Relaxed crystal structures

Sr11GaSb9 (Iba2), relaxed in r2SCAN+rVV10:
{"group": "Iba2", "cell": {"a": 12.391, "b": 13.04, "c": 17.546}, "sites": [["Sr", "8c", 0.4275, 0.2235, 0.6576], ["Sr", "8c", 0.6838, 0.0533, 0.6261], ["Sr", "8c", 0.4073, 0.2281, 0.3413], ["Sr", "8c", 0.6848, 0.059, 0.369], ["Sr", "8c", 0.8448, 0.17, -0.0008], ["Sr", "4a", 0, 0, 0.6815], ["Sb", "8c", 0.8749, 0.1112, 0.4998], ["Sb", "4b", 0, 0.5, 0.2498], ["Sb", "8c", 0.1781, 0.1794, 0.6813], ["Sb", "8c", 0.4662, 0.1047, 0.4963], ["Sb", "8c", 0.1401, 0.1329, 0.3135], ["Ga", "4a", 0, 0, 0.3951]]}

Sr4HfSb4 (P-43n), relaxed in r2SCAN+rVV10:
{"group": "P-43n", "cell": {"a": 13.818}, "sites": [["Sr", "24i", 0.3546, 0.138, 0.0988], ["Sr", "8e", 0.3547, 0.3547, 0.3547], ["Sb", "24i", 0.1135, 0.3609, 0.381], ["Sb", "8e", 0.1144, 0.1144, 0.1144], ["Hf", "2a", 0, 0, 0], ["Hf", "6c", 0.25, 0.5, 0]]}

Sr11GaBi6Sb3 (Iba2), relaxed in r2SCAN+rVV10:
{"group": "Iba2", "cell": {"a": 12.508, "b": 13.148, "c": 17.824}, "sites": [["Sr", "8c", 0.4269, 0.2216, 0.6586], ["Sr", "8c", 0.683, 0.0536, 0.6269], ["Sr", "8c", 0.4076, 0.2303, 0.3384], ["Sr", "8c", 0.6813, 0.0589, 0.3691], ["Sr", "8c", 0.8439, 0.1693, -0.0011], ["Sr", "4a", 0, 0, 0.6807], ["Bi", "8c", 0.8733, 0.1128, 0.5], ["Sb", "4b", 0, 0.5, 0.249], ["Sb", "8c", 0.1769, 0.1801, 0.6794], ["Bi", "8c", 0.4637, 0.1102, 0.4954], ["Bi", "8c", 0.1443, 0.1348, 0.3111], ["Ga", "4a", 0, 0, 0.3933]]}

Ba4Sr7GaSb9 (Iba2), relaxed in r2SCAN+rVV10:
{"group": "Iba2", "cell": {"a": 12.65, "b": 13.404, "c": 17.976}, "sites": [["Ba", "8c", 0.4249, 0.2266, 0.6576], ["Sr", "8c", 0.6801, 0.0497, 0.6227], ["Ba", "8c", 0.4008, 0.2353, 0.3405], ["Sr", "8c", 0.6778, 0.0514, 0.3732], ["Sr", "8c", 0.853, 0.1658, -0.0016], ["Sr", "4a", 0, 0, 0.6832], ["Sb", "8c", 0.8731, 0.1058, 0.4997], ["Sb", "4b", 0, 0.5, 0.249], ["Sb", "8c", 0.1759, 0.1731, 0.675], ["Sb", "8c", 0.4671, 0.1019, 0.4951], ["Sb", "8c", 0.1379, 0.1234, 0.3172], ["Ga", "4a", 0, 0, 0.3977]]}

Sr11Sb10 (Immm), relaxed in r2SCAN+rVV10:
{"group": "Immm", "cell": {"a": 12.264, "b": 12.702, "c": 18.335}, "sites": [["Sr", "8l", 0, 0.2522, 0.3125], ["Sr", "8m", 0.2502, 0, 0.3078], ["Sr", "8l", 0, 0.3334, 0.1072], ["Sr", "8m", 0.3328, 0, 0.1019], ["Sr", "8n", 0.3283, 0.333, 0], ["Sr", "4i", 0, 0, 0.156], ["Sb", "16o", 0.2101, 0.2092, 0.1797], ["Sb", "4f", 0.1361, 0.5, 0], ["Sb", "4h", 0, 0.6511, 0.5], ["Sb", "8n", 0.1121, 0.1325, 0], ["Sb", "4i", 0, 0, 0.3779], ["Sb", "4j", 0.5, 0, 0.2475]]}

RbSr10SnSb9 (Iba2), relaxed in r2SCAN+rVV10:
{"group": "Iba2", "cell": {"a": 12.524, "b": 13.033, "c": 17.731}, "sites": [["Sr", "8c", 0.4359, 0.227, 0.6576], ["Sr", "8c", 0.6854, 0.0485, 0.6308], ["Sr", "8c", 0.4138, 0.2279, 0.3438], ["Sr", "8c", 0.6838, 0.0598, 0.3689], ["Sr", "8c", 0.8348, 0.1759, 0.002], ["Rb", "4a", 0, 0, 0.6761], ["Sb", "8c", 0.8688, 0.1152, 0.5007], ["Sb", "4b", 0, 0.5, 0.2515], ["Sb", "8c", 0.1881, 0.1903, 0.6857], ["Sb", "8c", 0.4679, 0.1049, 0.4985], ["Sb", "8c", 0.1519, 0.1468, 0.3129], ["Sn", "4a", 0, 0, 0.3943]]}

RbSr10PbSb9 (Iba2), relaxed in r2SCAN+rVV10:
{"group": "Iba2", "cell": {"a": 12.589, "b": 13.05, "c": 17.652}, "sites": [["Sr", "8c", 0.4364, 0.2261, 0.6576], ["Sr", "8c", 0.6849, 0.0506, 0.6338], ["Sr", "8c", 0.4219, 0.2305, 0.3476], ["Sr", "8c", 0.6856, 0.0584, 0.3699], ["Sr", "8c", 0.8303, 0.1756, 0.0027], ["Rb", "4a", 0, 0, 0.6792], ["Sb", "8c", 0.8669, 0.115, 0.5047], ["Sb", "4b", 0, 0.5, 0.2535], ["Sb", "8c", 0.1888, 0.1889, 0.6912], ["Sb", "8c", 0.4681, 0.1042, 0.5006], ["Sb", "8c", 0.1652, 0.1592, 0.3096], ["Pb", "4a", 0, 0, 0.3902]]}

CsSr10SnSb9 (Iba2), relaxed in r2SCAN+rVV10:
{"group": "Iba2", "cell": {"a": 12.587, "b": 13.058, "c": 17.79}, "sites": [["Sr", "8c", 0.4379, 0.2274, 0.6576], ["Sr", "8c", 0.6842, 0.0473, 0.6306], ["Sr", "8c", 0.4157, 0.2288, 0.3451], ["Sr", "8c", 0.6839, 0.0593, 0.3686], ["Sr", "8c", 0.8317, 0.1777, 0.002], ["Cs", "4a", 0, 0, 0.6755], ["Sb", "8c", 0.8669, 0.1154, 0.5004], ["Sb", "4b", 0, 0.5, 0.2517], ["Sb", "8c", 0.1915, 0.1954, 0.687], ["Sb", "8c", 0.4683, 0.1049, 0.4991], ["Sb", "8c", 0.1545, 0.1506, 0.3137], ["Sn", "4a", 0, 0, 0.3958]]}

RbSr10SnSb9 (Iba2), relaxed in r2SCANh:
{"group": "Iba2", "cell": {"a": 12.573, "b": 13.145, "c": 17.842}, "sites": [["Sr", "8c", 0.4343, 0.2266, 0.6576], ["Sr", "8c", 0.6847, 0.0479, 0.6294], ["Sr", "8c", 0.4109, 0.2269, 0.3426], ["Sr", "8c", 0.6822, 0.0583, 0.3695], ["Sr", "8c", 0.8375, 0.1768, 0.0019], ["Rb", "4a", 0, 0, 0.6749], ["Sb", "8c", 0.8684, 0.1157, 0.499], ["Sb", "4b", 0, 0.5, 0.2508], ["Sb", "8c", 0.1865, 0.1919, 0.6833], ["Sb", "8c", 0.4677, 0.1041, 0.4978], ["Sb", "8c", 0.1471, 0.143, 0.3148], ["Sn", "4a", 0, 0, 0.3956]]}

RbSr10SnSb9 (Cc), relaxed in r2SCAN+rVV10:
{"group": "Ic", "cell": {"a": 12.494, "b": 13.249, "c": 17.532, "beta": 90.05}, "sites": [["Sr", "4a", 0.429, 0.2199, 0.6576], ["Sr", "4a", 0.5657, 0.7772, 0.6546], ["Sr", "4a", 0.6828, 0.0504, 0.628], ["Sr", "4a", 0.3147, 0.9473, 0.6276], ["Sr", "4a", 0.413, 0.2241, 0.3431], ["Sr", "4a", 0.5844, 0.7713, 0.345], ["Sr", "4a", 0.6868, 0.0589, 0.3662], ["Sr", "4a", 0.314, 0.9426, 0.37], ["Rb", "4a", 0.8288, 0.1781, -0.0003], ["Sr", "4a", 0.1586, 0.8252, -0.0002], ["Sr", "4a", -0.0034, -0.0002, 0.678], ["Sb", "4a", 0.8701, 0.1236, 0.501], ["Sb", "4a", 0.1235, 0.8968, 0.5015], ["Sb", "4a", -0.0025, 0.5003, 0.2505], ["Sb", "4a", 0.1777, 0.1801, 0.6848], ["Sb", "4a", 0.8133, 0.8232, 0.6939], ["Sb", "4a", 0.4676, 0.1054, 0.4973], ["Sb", "4a", 0.5292, 0.9003, 0.4969], ["Sb", "4a", 0.1463, 0.1415, 0.3086], ["Sb", "4a", 0.8467, 0.8605, 0.3029], ["Sn", "4a", -0.0078, 0.0029, 0.3915]]}
